Relaxed structures from a DFT study of these cases:
- a single Al adatom on bare TiN(111), ending in Ti
- a 2-atom Al cluster on bare TiN(111), ending in Ti
- a 3-atom Al cluster on bare TiN(111), ending in Ti
- a 4-atom Al cluster on bare TiN(111), ending in Ti
- a 5-atom Al cluster on bare TiN(111), ending in Ti
- a 6-atom Al cluster on bare TiN(111), ending in Ti

They can include metastable forms and reference structures, such as a clean host or a free molecule. Learned potentials proposed many of the starting structures, and made any amorphous part.

A slab (Al5N36O12Ti48, net moment 0.8 μB), relaxed in PBEsol with the first 48 atoms held:
101
Lattice="10.3475 0 0 -5.1737 8.9612 0 0 0 26.7" pbc="T T F"
O 1.725 0 2
O 6.898 0 2
O -0.862 1.494 2
O 4.311 1.494 2
O 1.725 2.987 2
O 6.898 2.987 2
O -0.862 4.481 2
O 4.311 4.481 2
O -3.449 5.974 2
O 1.725 5.974 2
O -0.862 7.468 2
O 4.311 7.468 2
Ti 3.449 0 2.95
Ti 8.623 0 2.95
Ti 0.862 1.494 2.95
Ti 6.036 1.494 2.95
Ti -1.725 2.987 2.95
Ti 3.449 2.987 2.95
Ti 0.862 4.481 2.95
Ti 6.036 4.481 2.95
Ti -1.725 5.974 2.95
Ti 3.449 5.974 2.95
Ti -4.312 7.468 2.95
Ti 0.862 7.468 2.95
N 0 0 4.17
N 5.174 0 4.17
N 2.587 1.494 4.17
N 7.761 1.494 4.17
N 0 2.987 4.17
N 5.174 2.987 4.17
N -2.587 4.481 4.17
N 2.587 4.481 4.17
N 0 5.974 4.17
N 5.174 5.974 4.17
N -2.587 7.468 4.17
N 2.587 7.468 4.17
Ti 1.725 0 5.389
Ti 6.898 0 5.389
Ti -0.862 1.494 5.389
Ti 4.311 1.494 5.389
Ti 1.725 2.987 5.389
Ti 6.898 2.987 5.389
Ti -0.862 4.481 5.389
Ti 4.311 4.481 5.389
Ti -3.449 5.974 5.389
Ti 1.725 5.974 5.389
Ti -0.862 7.468 5.389
Ti 4.311 7.468 5.389
N 3.454 0.005 6.61
N 0.86 1.506 6.614
N 6.045 1.489 6.606
N -1.725 2.986 6.62
N 3.443 2.988 6.604
N 0.847 4.476 6.617
N 6.039 4.481 6.604
N -1.727 5.973 6.612
N 3.445 5.972 6.6
N -4.306 7.476 6.609
N 0.862 7.458 6.61
N 3.457 8.96 6.615
Ti 0.009 0.021 7.843
Ti 2.586 1.492 7.843
Ti 7.787 1.479 7.843
Ti 5.173 2.999 7.812
Ti 2.566 4.478 7.828
Ti 7.747 4.471 7.85
Ti -0.006 5.973 7.85
Ti 5.179 5.97 7.813
Ti -2.57 7.486 7.83
Ti 2.584 7.471 7.835
Ti 0.005 8.941 7.83
Ti -0.019 2.987 7.877
N 4.318 1.473 9.034
N 4.287 4.479 9.01
N 6.895 5.965 9.035
N 4.33 7.489 9.032
N 1.746 0.028 9.077
N -0.86 1.499 9.114
N 1.703 2.989 9.074
N 6.892 3.001 9.052
N -0.876 4.467 9.11
N 1.698 5.968 9.063
N -0.846 7.481 9.082
N 1.751 8.926 9.071
Ti 6.05 1.487 10.052
Ti 3.467 2.97 10.113
Ti -1.748 5.975 10.12
Ti 3.455 5.987 10.085
Ti -4.284 7.463 10.098
Ti 3.473 0.009 10.17
Ti 0.872 1.501 10.175
Ti 8.56 3.002 10.22
Ti 0.888 4.478 10.197
Ti 5.954 4.502 10.195
Ti 0.877 7.456 10.168
Ti 3.483 8.941 10.182
Al 5.431 2.702 12.259
Al 3.307 4.466 12.291
Al 4.985 6.509 12.284
Al 7.415 5.004 12.353
Al 5.421 4.599 13.985

A slab (Al5N36O12Ti48, net moment 3.4 μB), relaxed in r2SCAN+rVV10 with the first 48 atoms held:
101
Lattice="10.3475 0 0 -5.1737 8.9612 0 0 0 26.7" pbc="T T F"
O 1.725 0 2
O 6.898 0 2
O -0.862 1.494 2
O 4.311 1.494 2
O 1.725 2.987 2
O 6.898 2.987 2
O -0.862 4.481 2
O 4.311 4.481 2
O -3.449 5.974 2
O 1.725 5.974 2
O -0.862 7.468 2
O 4.311 7.468 2
Ti 3.449 0 2.95
Ti 8.623 0 2.95
Ti 0.862 1.494 2.95
Ti 6.036 1.494 2.95
Ti -1.725 2.987 2.95
Ti 3.449 2.987 2.95
Ti 0.862 4.481 2.95
Ti 6.036 4.481 2.95
Ti -1.725 5.974 2.95
Ti 3.449 5.974 2.95
Ti -4.312 7.468 2.95
Ti 0.862 7.468 2.95
N 0 0 4.17
N 5.174 0 4.17
N 2.587 1.494 4.17
N 7.761 1.494 4.17
N 0 2.987 4.17
N 5.174 2.987 4.17
N -2.587 4.481 4.17
N 2.587 4.481 4.17
N 0 5.974 4.17
N 5.174 5.974 4.17
N -2.587 7.468 4.17
N 2.587 7.468 4.17
Ti 1.725 0 5.389
Ti 6.898 0 5.389
Ti -0.862 1.494 5.389
Ti 4.311 1.494 5.389
Ti 1.725 2.987 5.389
Ti 6.898 2.987 5.389
Ti -0.862 4.481 5.389
Ti 4.311 4.481 5.389
Ti -3.449 5.974 5.389
Ti 1.725 5.974 5.389
Ti -0.862 7.468 5.389
Ti 4.311 7.468 5.389
N 3.454 0.008 6.621
N 8.617 0.002 6.628
N 0.864 1.496 6.626
N 6.038 1.499 6.631
N 3.452 2.994 6.628
N 8.625 2.981 6.628
N 0.865 4.476 6.631
N 6.038 4.479 6.626
N -1.72 5.966 6.621
N 3.443 5.972 6.628
N -4.308 7.468 6.616
N 0.861 7.468 6.628
Ti 10.341 0.003 7.849
Ti 5.167 5.971 7.849
Ti -2.563 7.468 7.82
Ti 5.182 0.009 7.87
Ti 2.589 1.499 7.868
Ti 7.763 1.493 7.877
Ti -0.001 2.977 7.877
Ti 5.172 2.998 7.877
Ti -2.585 4.475 7.868
Ti 2.589 4.481 7.877
Ti 0.008 5.965 7.87
Ti 2.584 7.468 7.869
N 1.738 0.014 9.041
N -3.436 5.96 9.041
N 6.887 0.005 9.098
N 4.318 1.507 9.087
N 9.47 1.48 9.096
N 1.731 2.997 9.096
N 6.905 2.978 9.096
N -0.856 4.468 9.088
N 4.296 4.495 9.096
N 1.713 5.969 9.098
N -0.835 7.468 9.056
N 4.298 7.468 9.072
Ti -4.293 7.468 10.12
Ti 0.846 1.49 10.221
Ti 6.031 1.506 10.24
Ti 3.437 2.971 10.225
Ti 8.61 3.003 10.225
Ti 0.857 4.469 10.24
Ti 6.02 4.484 10.221
Ti -1.718 5.997 10.188
Ti 3.46 5.986 10.212
Ti 0.856 7.468 10.224
Ti -1.718 8.939 10.188
Ti 3.459 8.95 10.212
Al 2.517 1.219 12.336
Al -2.657 4.755 12.336
Al 5.423 6.076 12.352
Al -2.531 7.468 12.377
Al -4.925 8.86 12.352

A slab (Al5N36O12Ti48, net moment 1.9 μB), relaxed in RPBE with the first 48 atoms held:
101
Lattice="10.3475 0 0 -5.1737 8.9612 0 0 0 26.7" pbc="T T F"
O 1.725 0 2
O 6.898 0 2
O -0.862 1.494 2
O 4.311 1.494 2
O 1.725 2.987 2
O 6.898 2.987 2
O -0.862 4.481 2
O 4.311 4.481 2
O -3.449 5.974 2
O 1.725 5.974 2
O -0.862 7.468 2
O 4.311 7.468 2
Ti 3.449 0 2.95
Ti 8.623 0 2.95
Ti 0.862 1.494 2.95
Ti 6.036 1.494 2.95
Ti -1.725 2.987 2.95
Ti 3.449 2.987 2.95
Ti 0.862 4.481 2.95
Ti 6.036 4.481 2.95
Ti -1.725 5.974 2.95
Ti 3.449 5.974 2.95
Ti -4.312 7.468 2.95
Ti 0.862 7.468 2.95
N 0 0 4.17
N 5.174 0 4.17
N 2.587 1.494 4.17
N 7.761 1.494 4.17
N 0 2.987 4.17
N 5.174 2.987 4.17
N -2.587 4.481 4.17
N 2.587 4.481 4.17
N 0 5.974 4.17
N 5.174 5.974 4.17
N -2.587 7.468 4.17
N 2.587 7.468 4.17
Ti 1.725 0 5.389
Ti 6.898 0 5.389
Ti -0.862 1.494 5.389
Ti 4.311 1.494 5.389
Ti 1.725 2.987 5.389
Ti 6.898 2.987 5.389
Ti -0.862 4.481 5.389
Ti 4.311 4.481 5.389
Ti -3.449 5.974 5.389
Ti 1.725 5.974 5.389
Ti -0.862 7.468 5.389
Ti 4.311 7.468 5.389
N 3.453 0.007 6.656
N 8.619 0 6.66
N 0.864 1.494 6.659
N 6.037 1.499 6.663
N 3.451 2.994 6.661
N 8.624 2.98 6.661
N 0.863 4.476 6.663
N 6.038 4.48 6.659
N -1.721 5.968 6.656
N 3.445 5.974 6.66
N -4.307 7.468 6.652
N 0.861 7.468 6.66
Ti 5.182 0.007 7.924
Ti 10.343 0.003 7.905
Ti 2.587 1.5 7.924
Ti 7.762 1.489 7.928
Ti -0.002 2.976 7.929
Ti 5.172 2.999 7.929
Ti 2.588 4.486 7.929
Ti 7.76 4.475 7.924
Ti 0.008 5.968 7.924
Ti 5.169 5.971 7.905
Ti -2.564 7.468 7.882
Ti 2.581 7.468 7.925
N 1.737 0.013 9.128
N -3.437 5.962 9.128
N -0.836 7.468 9.14
N 6.886 0.005 9.184
N 4.319 1.509 9.165
N 9.471 1.48 9.171
N 1.729 3 9.173
N 6.902 2.975 9.173
N -0.855 4.466 9.165
N 4.298 4.495 9.171
N 1.712 5.97 9.184
N 4.299 7.468 9.152
Ti -4.296 7.468 10.232
Ti 0.846 1.492 10.316
Ti 6.028 1.508 10.329
Ti 3.433 2.979 10.315
Ti 8.607 2.995 10.315
Ti 0.854 4.467 10.329
Ti 6.019 4.482 10.317
Ti -1.716 5.992 10.289
Ti 3.464 5.982 10.303
Ti 0.857 7.468 10.313
Ti -1.716 8.944 10.289
Ti 3.464 8.954 10.303
Al 2.543 1.252 12.471
Al -2.63 4.724 12.471
Al 5.429 6.058 12.494
Al -2.494 7.468 12.527
Al -4.918 8.878 12.493

A slab (Al5N36O12Ti48, net moment 3.7 μB), relaxed in r2SCAN+rVV10 with the first 48 atoms held:
101
Lattice="10.3475 0 0 -5.1737 8.9612 0 0 0 26.7" pbc="T T F"
O 1.725 0 2
O 6.898 0 2
O -0.862 1.494 2
O 4.311 1.494 2
O 1.725 2.987 2
O 6.898 2.987 2
O -0.862 4.481 2
O 4.311 4.481 2
O -3.449 5.974 2
O 1.725 5.974 2
O -0.862 7.468 2
O 4.311 7.468 2
Ti 3.449 0 2.95
Ti 8.623 0 2.95
Ti 0.862 1.494 2.95
Ti 6.036 1.494 2.95
Ti -1.725 2.987 2.95
Ti 3.449 2.987 2.95
Ti 0.862 4.481 2.95
Ti 6.036 4.481 2.95
Ti -1.725 5.974 2.95
Ti 3.449 5.974 2.95
Ti -4.312 7.468 2.95
Ti 0.862 7.468 2.95
N 0 0 4.17
N 5.174 0 4.17
N 2.587 1.494 4.17
N 7.761 1.494 4.17
N 0 2.987 4.17
N 5.174 2.987 4.17
N -2.587 4.481 4.17
N 2.587 4.481 4.17
N 0 5.974 4.17
N 5.174 5.974 4.17
N -2.587 7.468 4.17
N 2.587 7.468 4.17
Ti 1.725 0 5.389
Ti 6.898 0 5.389
Ti -0.862 1.494 5.389
Ti 4.311 1.494 5.389
Ti 1.725 2.987 5.389
Ti 6.898 2.987 5.389
Ti -0.862 4.481 5.389
Ti 4.311 4.481 5.389
Ti -3.449 5.974 5.389
Ti 1.725 5.974 5.389
Ti -0.862 7.468 5.389
Ti 4.311 7.468 5.389
N 3.45 0.004 6.624
N 0.854 1.486 6.629
N 6.041 1.491 6.617
N 3.441 2.989 6.62
N 8.622 2.982 6.617
N 0.859 4.483 6.625
N 6.034 4.485 6.619
N -1.722 5.982 6.62
N 3.449 5.976 6.633
N -4.312 7.468 6.633
N 0.873 7.471 6.63
N 3.454 8.952 6.634
Ti 5.18 2.993 7.836
Ti 7.753 4.479 7.837
Ti 5.173 0.002 7.867
Ti 2.57 1.485 7.857
Ti 7.77 1.477 7.86
Ti 0 2.989 7.866
Ti 2.566 4.491 7.855
Ti 0.015 5.985 7.859
Ti 5.178 5.964 7.881
Ti -2.584 7.49 7.854
Ti 2.6 7.465 7.898
Ti 5.169 8.95 7.894
N 6.908 2.97 9.036
N 1.722 0.007 9.102
N 4.285 1.49 9.062
N 9.49 1.475 9.098
N 1.687 2.992 9.075
N -0.847 4.504 9.062
N 4.321 4.481 9.068
N 1.723 5.98 9.107
N 6.893 5.967 9.067
N -0.847 7.502 9.076
N 4.317 7.455 9.148
N 1.738 8.948 9.1
Ti 3.43 3 10.108
Ti -1.728 5.998 10.115
Ti 3.443 0.017 10.239
Ti 0.855 1.498 10.234
Ti 6.008 1.505 10.162
Ti -1.72 3.015 10.158
Ti 0.849 4.496 10.24
Ti 3.478 5.93 10.245
Ti 6.058 7.427 10.231
Ti 0.862 7.475 10.235
Ti 8.607 0.029 10.274
Ti 6.079 4.413 10.258
Al 4.791 2.926 12.327
Al -2.294 4.744 12.331
Al 7.366 2.168 12.357
Al 5.369 5.755 12.447
Al 6.333 3.987 14.081

A slab (Al5N36O12Ti48, net moment 2.6 μB), relaxed in RPBE with the first 48 atoms held:
101
Lattice="10.3475 0 0 -5.1737 8.9612 0 0 0 26.7" pbc="T T F"
O 1.725 0 2
O 6.898 0 2
O -0.862 1.494 2
O 4.311 1.494 2
O 1.725 2.987 2
O 6.898 2.987 2
O -0.862 4.481 2
O 4.311 4.481 2
O -3.449 5.974 2
O 1.725 5.974 2
O -0.862 7.468 2
O 4.311 7.468 2
Ti 3.449 0 2.95
Ti 8.623 0 2.95
Ti 0.862 1.494 2.95
Ti 6.036 1.494 2.95
Ti -1.725 2.987 2.95
Ti 3.449 2.987 2.95
Ti 0.862 4.481 2.95
Ti 6.036 4.481 2.95
Ti -1.725 5.974 2.95
Ti 3.449 5.974 2.95
Ti -4.312 7.468 2.95
Ti 0.862 7.468 2.95
N 0 0 4.17
N 5.174 0 4.17
N 2.587 1.494 4.17
N 7.761 1.494 4.17
N 0 2.987 4.17
N 5.174 2.987 4.17
N -2.587 4.481 4.17
N 2.587 4.481 4.17
N 0 5.974 4.17
N 5.174 5.974 4.17
N -2.587 7.468 4.17
N 2.587 7.468 4.17
Ti 1.725 0 5.389
Ti 6.898 0 5.389
Ti -0.862 1.494 5.389
Ti 4.311 1.494 5.389
Ti 1.725 2.987 5.389
Ti 6.898 2.987 5.389
Ti -0.862 4.481 5.389
Ti 4.311 4.481 5.389
Ti -3.449 5.974 5.389
Ti 1.725 5.974 5.389
Ti -0.862 7.468 5.389
Ti 4.311 7.468 5.389
N 3.449 0.005 6.658
N 0.854 1.486 6.66
N 6.041 1.492 6.651
N 3.441 2.99 6.653
N 8.622 2.982 6.651
N 0.859 4.483 6.659
N 6.034 4.485 6.652
N -1.722 5.983 6.654
N 3.45 5.975 6.666
N 0.873 7.471 6.661
N 6.035 7.467 6.665
N 3.455 8.951 6.667
Ti 5.173 -0.001 7.92
Ti 2.569 1.488 7.912
Ti 7.77 1.476 7.913
Ti 0.001 2.987 7.92
Ti 5.18 2.993 7.891
Ti 2.566 4.491 7.912
Ti 7.753 4.48 7.892
Ti 0.013 5.987 7.913
Ti 5.178 5.964 7.936
Ti -2.584 7.49 7.911
Ti 2.597 7.461 7.95
Ti 5.174 8.951 7.946
N 4.288 1.49 9.139
N 6.908 2.969 9.117
N -0.848 4.5 9.139
N 4.322 4.483 9.15
N 6.892 5.967 9.149
N 1.723 0.01 9.189
N 9.491 1.474 9.176
N 1.685 2.991 9.163
N 1.72 5.98 9.193
N -0.845 7.503 9.163
N 4.317 7.456 9.22
N 1.738 8.946 9.177
Ti 3.433 2.998 10.206
Ti -1.728 5.995 10.212
Ti 3.442 0.022 10.33
Ti 0.85 1.498 10.325
Ti 6.013 1.502 10.258
Ti -1.72 3.01 10.255
Ti 0.845 4.499 10.332
Ti 3.478 5.937 10.339
Ti 6.053 7.43 10.325
Ti 0.865 7.48 10.325
Ti 8.609 0.024 10.365
Ti 6.077 4.415 10.353
Al 7.382 2.141 12.505
Al 4.778 2.909 12.468
Al -2.273 4.75 12.471
Al 5.359 5.766 12.584
Al 6.336 3.981 14.28

A slab (Al6N36O12Ti48), relaxed in PBEsol with the first 48 atoms held:
102
Lattice="10.3475 0 0 -5.1737 8.9612 0 0 0 26.7" pbc="T T F"
O 1.725 0 2
O 6.898 0 2
O -0.862 1.494 2
O 4.311 1.494 2
O 1.725 2.987 2
O 6.898 2.987 2
O -0.862 4.481 2
O 4.311 4.481 2
O -3.449 5.974 2
O 1.725 5.974 2
O -0.862 7.468 2
O 4.311 7.468 2
Ti 3.449 0 2.95
Ti 8.623 0 2.95
Ti 0.862 1.494 2.95
Ti 6.036 1.494 2.95
Ti -1.725 2.987 2.95
Ti 3.449 2.987 2.95
Ti 0.862 4.481 2.95
Ti 6.036 4.481 2.95
Ti -1.725 5.974 2.95
Ti 3.449 5.974 2.95
Ti -4.312 7.468 2.95
Ti 0.862 7.468 2.95
N 0 0 4.17
N 5.174 0 4.17
N 2.587 1.494 4.17
N 7.761 1.494 4.17
N 0 2.987 4.17
N 5.174 2.987 4.17
N -2.587 4.481 4.17
N 2.587 4.481 4.17
N 0 5.974 4.17
N 5.174 5.974 4.17
N -2.587 7.468 4.17
N 2.587 7.468 4.17
Ti 1.725 0 5.389
Ti 6.898 0 5.389
Ti -0.862 1.494 5.389
Ti 4.311 1.494 5.389
Ti 1.725 2.987 5.389
Ti 6.898 2.987 5.389
Ti -0.862 4.481 5.389
Ti 4.311 4.481 5.389
Ti -3.449 5.974 5.389
Ti 1.725 5.974 5.389
Ti -0.862 7.468 5.389
Ti 4.311 7.468 5.389
N 3.449 0 6.616
N 0.865 1.49 6.611
N 6.031 1.493 6.611
N -1.725 2.987 6.605
N 3.444 2.987 6.612
N 0.865 4.485 6.611
N 6.031 4.481 6.611
N -1.722 5.979 6.611
N 3.449 5.974 6.616
N -4.309 7.464 6.612
N 0.865 7.472 6.612
N 3.451 8.956 6.611
Ti 5.178 0 7.85
Ti 2.585 1.498 7.85
Ti 7.753 1.48 7.82
Ti 0.016 2.987 7.821
Ti 5.168 2.987 7.848
Ti -2.595 4.494 7.821
Ti 2.584 4.476 7.85
Ti 0.003 5.979 7.849
Ti 5.178 5.974 7.85
Ti -2.59 7.463 7.85
Ti 2.584 7.472 7.85
Ti -5.171 8.956 7.848
N -0.855 1.48 9.03
N 6.883 2.987 9.03
N -0.855 4.494 9.03
N 4.296 1.49 9.073
N 1.742 2.987 9.055
N 4.297 4.485 9.073
N -3.458 5.989 9.055
N 1.735 5.985 9.073
N -0.859 7.483 9.073
N 4.315 7.453 9.073
N 1.715 8.946 9.055
N -3.438 8.95 9.073
Ti 8.602 0.007 10.145
Ti 0.866 1.514 10.145
Ti 6.052 1.479 10.145
Ti -1.725 2.986 10.083
Ti 0.866 4.46 10.145
Ti 6.051 4.495 10.145
Ti -1.744 5.968 10.145
Ti 3.449 0 10.186
Ti 3.476 2.987 10.17
Ti 3.449 5.974 10.186
Ti 0.848 7.444 10.17
Ti -4.325 7.492 10.17
Al -0.178 0.308 12.284
Al 7.803 1.567 12.329
Al -0.085 2.987 12.329
Al 5.53 2.987 12.284
Al -2.544 4.407 12.329
Al -0.178 5.666 12.284

A slab (Al6N36O12Ti48), relaxed in PBEsol with the first 48 atoms held:
102
Lattice="10.3475 0 0 -5.1737 8.9612 0 0 0 26.7" pbc="T T F"
O 1.725 0 2
O 6.898 0 2
O -0.862 1.494 2
O 4.311 1.494 2
O 1.725 2.987 2
O 6.898 2.987 2
O -0.862 4.481 2
O 4.311 4.481 2
O -3.449 5.974 2
O 1.725 5.974 2
O -0.862 7.468 2
O 4.311 7.468 2
Ti 3.449 0 2.95
Ti 8.623 0 2.95
Ti 0.862 1.494 2.95
Ti 6.036 1.494 2.95
Ti -1.725 2.987 2.95
Ti 3.449 2.987 2.95
Ti 0.862 4.481 2.95
Ti 6.036 4.481 2.95
Ti -1.725 5.974 2.95
Ti 3.449 5.974 2.95
Ti -4.312 7.468 2.95
Ti 0.862 7.468 2.95
N 0 0 4.17
N 5.174 0 4.17
N 2.587 1.494 4.17
N 7.761 1.494 4.17
N 0 2.987 4.17
N 5.174 2.987 4.17
N -2.587 4.481 4.17
N 2.587 4.481 4.17
N 0 5.974 4.17
N 5.174 5.974 4.17
N -2.587 7.468 4.17
N 2.587 7.468 4.17
Ti 1.725 0 5.389
Ti 6.898 0 5.389
Ti -0.862 1.494 5.389
Ti 4.311 1.494 5.389
Ti 1.725 2.987 5.389
Ti 6.898 2.987 5.389
Ti -0.862 4.481 5.389
Ti 4.311 4.481 5.389
Ti -3.449 5.974 5.389
Ti 1.725 5.974 5.389
Ti -0.862 7.468 5.389
Ti 4.311 7.468 5.389
N 3.449 0 6.615
N 8.617 0.005 6.604
N 0.862 1.493 6.609
N 6.027 1.497 6.616
N -1.725 2.987 6.614
N 3.45 2.988 6.614
N 0.863 4.482 6.614
N 6.048 4.475 6.612
N -1.717 5.968 6.616
N 3.451 5.978 6.607
N -4.304 7.465 6.604
N 0.851 7.475 6.612
Ti 0.001 0.002 7.817
Ti 2.573 1.49 7.839
Ti 7.744 1.504 7.838
Ti 0.004 2.974 7.839
Ti 5.176 2.998 7.846
Ti 2.596 4.497 7.827
Ti 0.008 5.982 7.846
Ti 5.181 5.959 7.825
Ti -2.57 7.458 7.838
Ti 2.57 7.466 7.825
Ti 5.161 0.012 7.863
Ti -2.57 4.475 7.863
N 9.471 1.495 9.043
N 4.299 7.446 8.989
N -3.441 8.949 9.043
N 6.859 0.012 9.064
N 4.312 1.52 9.074
N 1.708 2.958 9.059
N 6.889 2.991 9.09
N -0.84 4.494 9.074
N 4.335 4.503 9.076
N -3.419 5.946 9.064
N 1.732 6.006 9.076
N -0.854 7.462 9.09
Ti 3.429 3.007 10.104
Ti 0.889 4.473 10.104
Ti 3.466 6.003 10.142
Ti 6.02 7.437 10.077
Ti 3.43 8.932 10.077
Ti 3.441 0.029 10.172
Ti 0.818 1.417 10.221
Ti 6.049 1.513 10.198
Ti -1.695 2.995 10.171
Ti 6.052 4.493 10.175
Ti -1.715 5.995 10.198
Ti 0.865 7.487 10.175
Al 4.609 7.983 12.228
Al 8.553 1.403 12.315
Al 2.685 1.773 12.316
Al 0.192 3.212 12.316
Al -3.062 8.109 12.315
Al 0.555 0.961 13.562

A slab (Al6N36O12Ti48, net moment 3.2 μB), relaxed in r2SCAN+rVV10 with the first 48 atoms held:
102
Lattice="10.3475 0 0 -5.1737 8.9612 0 0 0 26.7" pbc="T T F"
O 1.725 0 2
O 6.898 0 2
O -0.862 1.494 2
O 4.311 1.494 2
O 1.725 2.987 2
O 6.898 2.987 2
O -0.862 4.481 2
O 4.311 4.481 2
O -3.449 5.974 2
O 1.725 5.974 2
O -0.862 7.468 2
O 4.311 7.468 2
Ti 3.449 0 2.95
Ti 8.623 0 2.95
Ti 0.862 1.494 2.95
Ti 6.036 1.494 2.95
Ti -1.725 2.987 2.95
Ti 3.449 2.987 2.95
Ti 0.862 4.481 2.95
Ti 6.036 4.481 2.95
Ti -1.725 5.974 2.95
Ti 3.449 5.974 2.95
Ti -4.312 7.468 2.95
Ti 0.862 7.468 2.95
N 0 0 4.17
N 5.174 0 4.17
N 2.587 1.494 4.17
N 7.761 1.494 4.17
N 0 2.987 4.17
N 5.174 2.987 4.17
N -2.587 4.481 4.17
N 2.587 4.481 4.17
N 0 5.974 4.17
N 5.174 5.974 4.17
N -2.587 7.468 4.17
N 2.587 7.468 4.17
Ti 1.725 0 5.389
Ti 6.898 0 5.389
Ti -0.862 1.494 5.389
Ti 4.311 1.494 5.389
Ti 1.725 2.987 5.389
Ti 6.898 2.987 5.389
Ti -0.862 4.481 5.389
Ti 4.311 4.481 5.389
Ti -3.449 5.974 5.389
Ti 1.725 5.974 5.389
Ti -0.862 7.468 5.389
Ti 4.311 7.468 5.389
N 3.449 0 6.631
N 0.866 1.49 6.625
N 6.031 1.493 6.625
N -1.725 2.987 6.62
N 3.444 2.987 6.627
N 0.866 4.485 6.625
N 6.031 4.482 6.626
N -1.723 5.979 6.625
N 3.449 5.974 6.631
N -4.309 7.464 6.627
N 0.865 7.472 6.627
N 3.451 8.956 6.625
Ti 7.754 1.482 7.843
Ti 0.014 2.987 7.843
Ti -2.594 4.493 7.843
Ti 2.587 1.498 7.877
Ti 5.169 2.987 7.873
Ti 2.587 4.477 7.877
Ti 0.003 5.979 7.873
Ti 5.177 5.977 7.877
Ti -2.591 7.466 7.877
Ti 2.583 7.47 7.877
Ti -5.171 8.957 7.873
Ti 0.003 8.959 7.877
N -0.856 1.482 9.054
N 4.298 1.491 9.096
N 1.74 2.987 9.073
N 6.885 2.987 9.054
N -0.856 4.492 9.054
N 4.298 4.484 9.096
N -3.457 5.988 9.073
N 1.734 5.985 9.096
N -0.858 7.481 9.096
N 4.316 7.455 9.096
N 1.717 8.948 9.073
N -3.44 8.951 9.096
Ti -1.725 2.987 10.144
Ti 3.449 0 10.245
Ti 8.601 0.005 10.199
Ti 0.869 1.516 10.199
Ti 6.052 1.477 10.199
Ti 3.47 2.987 10.232
Ti 0.869 4.459 10.199
Ti 6.052 4.498 10.199
Ti -1.747 5.969 10.199
Ti 3.449 5.974 10.245
Ti -4.322 7.486 10.232
Ti 0.852 7.45 10.232
Al -0.199 0.345 12.355
Al 7.793 1.551 12.391
Al -0.065 2.987 12.391
Al 5.572 2.987 12.355
Al -2.554 4.424 12.391
Al -0.199 5.629 12.355

A slab (Al6N36O12Ti48), relaxed in RPBE with the first 48 atoms held:
102
Lattice="10.3475 0 0 -5.1737 8.9612 0 0 0 26.7" pbc="T T F"
O 1.725 0 2
O 6.898 0 2
O -0.862 1.494 2
O 4.311 1.494 2
O 1.725 2.987 2
O 6.898 2.987 2
O -0.862 4.481 2
O 4.311 4.481 2
O -3.449 5.974 2
O 1.725 5.974 2
O -0.862 7.468 2
O 4.311 7.468 2
Ti 3.449 0 2.95
Ti 8.623 0 2.95
Ti 0.862 1.494 2.95
Ti 6.036 1.494 2.95
Ti -1.725 2.987 2.95
Ti 3.449 2.987 2.95
Ti 0.862 4.481 2.95
Ti 6.036 4.481 2.95
Ti -1.725 5.974 2.95
Ti 3.449 5.974 2.95
Ti -4.312 7.468 2.95
Ti 0.862 7.468 2.95
N 0 0 4.17
N 5.174 0 4.17
N 2.587 1.494 4.17
N 7.761 1.494 4.17
N 0 2.987 4.17
N 5.174 2.987 4.17
N -2.587 4.481 4.17
N 2.587 4.481 4.17
N 0 5.974 4.17
N 5.174 5.974 4.17
N -2.587 7.468 4.17
N 2.587 7.468 4.17
Ti 1.725 0 5.389
Ti 6.898 0 5.389
Ti -0.862 1.494 5.389
Ti 4.311 1.494 5.389
Ti 1.725 2.987 5.389
Ti 6.898 2.987 5.389
Ti -0.862 4.481 5.389
Ti 4.311 4.481 5.389
Ti -3.449 5.974 5.389
Ti 1.725 5.974 5.389
Ti -0.862 7.468 5.389
Ti 4.311 7.468 5.389
N 3.449 0 6.662
N 0.864 1.491 6.657
N 6.033 1.494 6.657
N -1.725 2.987 6.652
N 3.445 2.987 6.659
N 0.864 4.484 6.657
N 6.033 4.481 6.657
N -1.723 5.977 6.657
N 3.449 5.974 6.662
N -4.31 7.465 6.659
N 0.864 7.471 6.659
N 3.451 8.958 6.657
Ti 2.586 1.499 7.927
Ti 7.754 1.482 7.899
Ti 0.014 2.987 7.899
Ti 5.171 2.987 7.928
Ti -2.594 4.492 7.899
Ti 2.586 4.476 7.927
Ti 0.001 5.977 7.928
Ti 5.179 5.976 7.927
Ti -2.591 7.465 7.927
Ti 2.583 7.471 7.927
Ti -5.172 8.959 7.928
Ti 0.005 8.96 7.927
N -0.856 1.482 9.138
N 6.885 2.987 9.138
N -0.856 4.492 9.138
N 4.297 1.49 9.173
N 1.74 2.987 9.153
N 4.296 4.485 9.173
N -3.457 5.988 9.153
N 1.735 5.985 9.173
N -0.858 7.483 9.173
N 4.316 7.453 9.173
N 1.717 8.948 9.153
N -3.438 8.95 9.173
Ti -1.725 2.987 10.238
Ti 3.449 0 10.335
Ti 8.6 0.004 10.294
Ti 0.871 1.516 10.294
Ti 6.051 1.475 10.294
Ti 3.473 2.987 10.323
Ti 0.871 4.459 10.294
Ti 6.051 4.499 10.294
Ti -1.748 5.971 10.294
Ti 3.449 5.974 10.335
Ti 0.85 7.447 10.323
Ti -4.324 7.489 10.323
Al -0.169 0.293 12.476
Al 7.797 1.557 12.526
Al -0.074 2.988 12.527
Al 5.511 2.988 12.476
Al -2.55 4.418 12.526
Al -0.169 5.683 12.476
